Relaxed surfaces of ThPCa2MoAsO12 (I41md)

Miller indices refer to the conventional cell with roughly a = 7.2 Å, c = 18.9 Å. A slab's termination, or an adsorbate's site, needn't be the most stable one. Unless it was free, the lattice is the bulk crystal's, which may come from another functional.

A (100) slab (6 As, 12 Ca, 6 Mo, 72 O, 6 P and 6 Th atoms), relaxed in r2SCAN:
108
Lattice="7.2035 0 0 0 19.1005 0 0 0 25.5765" pbc="T T F"
O 0 5.893 7.78
O 3.602 17.8 7.763
O 3.602 5.249 7.926
O 0 12.302 7.899
O 3.602 11.695 8.105
O 0 18.374 8.115
O 2.243 1.056 8.938
O 4.96 1.056 8.938
O 1.359 3.579 8.996
O 5.845 3.579 8.996
Mo 3.602 19.022 9.004
Mo 0 4.707 9.054
As 3.602 6.365 9.124
O 2.345 7.542 9.119
O 4.858 7.542 9.119
O 1.297 10.023 9.055
O 5.907 10.023 9.055
As 0 11.114 9.081
Ca 0 1.417 9.213
Ca 3.602 3.188 9.161
Ca 0 7.824 9.176
P 3.602 12.739 9.223
O 2.379 13.701 9.189
O 4.824 13.701 9.189
Ca 3.602 15.932 9.221
O 1.194 16.363 9.229
O 6.009 16.363 9.229
P 0 17.397 9.241
Th 3.602 9.626 9.344
Th 0 14.244 9.295
O 0 5.751 10.496
O 3.602 11.829 10.498
O 0 12.104 10.469
O 3.602 18.042 10.481
O 3.602 5.42 10.569
O 0 18.256 10.561
O 0 8.386 11.397
O 3.602 15.406 11.416
O 3.602 2.646 11.491
O 0 14.718 11.5
O 0 2.165 11.577
O 3.602 8.957 11.572
O 2.289 0.49 12.788
O 4.915 0.49 12.788
As 3.602 1.563 12.788
P 0 3.142 12.788
O 1.232 4.093 12.788
O 5.972 4.093 12.788
Th 3.602 4.791 12.788
Ca 0 6.271 12.788
O 2.381 7.04 12.788
O 4.822 7.04 12.788
P 3.602 7.976 12.788
Mo 0 9.457 12.788
O 1.375 10.559 12.788
O 5.829 10.559 12.788
Ca 3.602 11.187 12.788
Ca 0 12.589 12.788
O 2.221 13.224 12.788
O 4.983 13.224 12.788
Mo 3.602 14.311 12.788
As 0 15.827 12.788
O 1.31 16.867 12.788
O 5.893 16.867 12.788
Ca 3.602 17.484 12.788
Th 0 19.048 12.788
O 0 2.165 13.999
O 3.602 8.957 14.005
O 3.602 2.646 14.085
O 0 14.718 14.076
O 0 8.386 14.179
O 3.602 15.406 14.161
O 3.602 5.42 15.008
O 0 18.256 15.015
O 0 5.751 15.081
O 3.602 11.829 15.078
O 0 12.104 15.108
O 3.602 18.042 15.095
Th 3.602 9.626 16.232
Th 0 14.244 16.282
O 1.194 16.363 16.347
O 6.009 16.363 16.347
P 0 17.397 16.336
Ca 0 1.417 16.364
Ca 3.602 3.188 16.416
Ca 0 7.824 16.4
P 3.602 12.739 16.353
O 2.379 13.701 16.388
O 4.824 13.701 16.388
Ca 3.602 15.932 16.355
Mo 0 4.707 16.522
As 3.602 6.365 16.452
O 2.345 7.542 16.458
O 4.858 7.542 16.458
O 1.297 10.023 16.522
O 5.907 10.023 16.522
As 0 11.114 16.495
O 2.243 1.056 16.639
O 4.96 1.056 16.639
O 1.359 3.579 16.581
O 5.845 3.579 16.581
Mo 3.602 19.022 16.572
O 3.602 11.695 17.472
O 0 18.374 17.462
O 3.602 5.249 17.651
O 0 12.302 17.678
O 0 5.893 17.796
O 3.602 17.8 17.813

A (110) slab (6 As, 12 Ca, 6 Mo, 72 O, 6 P and 6 Th atoms), relaxed in r2SCAN:
108
Lattice="10.1873 0 0 -5.0936 9.5502 0 0 0 30.3008" pbc="T T F"
O 9.439 1.164 7.57
O -4.291 8.177 7.583
O 0.679 5.226 7.759
O -0.829 7.698 7.89
O 5.821 1.987 8.11
O 4.393 4.149 8.069
Mo -5.032 9.47 8.511
Ca 0.01 3.158 8.689
As -0.046 6.395 8.671
Ca 5.145 6.246 8.83
P 5.107 3.122 8.902
Th 5.009 0.018 9.081
O 1.208 0.937 9.434
O 4.06 8.52 9.544
O 0.951 7.422 9.643
O -1.081 5.43 9.668
O 4.182 2.221 9.816
O 6.109 3.975 9.781
O 1.509 3.628 10.329
O 8.659 2.588 10.393
O 3.548 5.829 10.377
O 6.738 0.467 10.476
O -3.465 6.984 10.512
O -1.703 8.875 10.57
As 7.738 1.538 11.335
Ca 2.415 1.568 11.339
Mo 2.513 4.721 11.287
Th -2.5 4.751 11.335
Ca 2.623 7.878 11.27
P -2.622 7.926 11.399
O 8.653 0.444 12.235
O 1.537 5.818 12.244
O -3.487 8.9 12.235
O 6.845 2.605 12.278
O 3.43 3.654 12.328
O -1.773 6.963 12.26
O 4.123 1.042 12.857
O 6.016 5.222 12.933
O 0.967 8.4 12.858
O 0.833 2.169 13.04
O -0.86 4.11 13.015
O 4.185 7.388 12.98
Ca 5.107 3.088 13.842
Mo -0.002 9.491 13.835
P -0.009 3.154 13.89
Ca -0.009 6.345 13.881
As 5.107 6.295 13.87
Th 5.083 9.512 13.929
O 0.873 4.102 14.748
O 6.078 1.029 14.805
O -0.865 2.192 14.753
O 4.173 5.232 14.797
O 6.019 7.37 14.796
O -0.978 8.418 14.826
O 1.626 0.457 15.503
O 3.472 2.594 15.505
O 6.663 3.643 15.474
O -1.563 5.805 15.496
O 1.681 6.967 15.547
O 3.419 8.877 15.553
As 2.56 1.52 16.431
Ca 7.631 1.57 16.419
Th 2.536 4.737 16.371
P 2.538 7.929 16.411
Mo 7.638 4.716 16.466
Ca -2.534 7.863 16.459
O 1.638 2.613 17.321
O 3.38 6.944 17.261
O 1.687 8.886 17.285
O 3.469 0.447 17.367
O -1.58 3.625 17.443
O 6.67 5.817 17.444
O 5.867 2.188 18.041
O -0.795 7.38 18.023
O -4.211 8.429 17.973
O 9.177 1.043 18.056
O 4.154 4.125 18.065
O 1.013 5.219 18.065
P 5.019 3.151 18.902
Ca 0.076 3.103 19.031
As 0.097 6.313 18.966
Ca 4.962 6.343 18.962
Th 0.047 9.527 18.966
Mo 5.06 9.496 19.013
O 5.938 4.1 19.731
O 4.176 2.209 19.789
O -0.903 5.242 19.825
O 1.001 1.054 19.924
O 1.019 7.363 19.907
O 4.056 8.403 19.972
O -3.459 6.997 20.485
O -1.531 8.75 20.52
O 6.56 0.655 20.633
O 8.591 2.647 20.658
O 1.514 3.745 20.757
O 3.755 5.712 20.867
Th 7.556 4.793 21.22
P -2.533 7.898 21.399
Ca 2.599 1.471 21.471
As 7.594 1.62 21.629
Ca 2.557 7.933 21.611
Mo 2.609 4.695 21.79
O -1.819 6.762 22.19
O -3.248 8.924 22.232
O 6.811 2.923 22.411
O 8.319 0.451 22.542
O 3.35 3.401 22.718
O 1.799 5.939 22.731
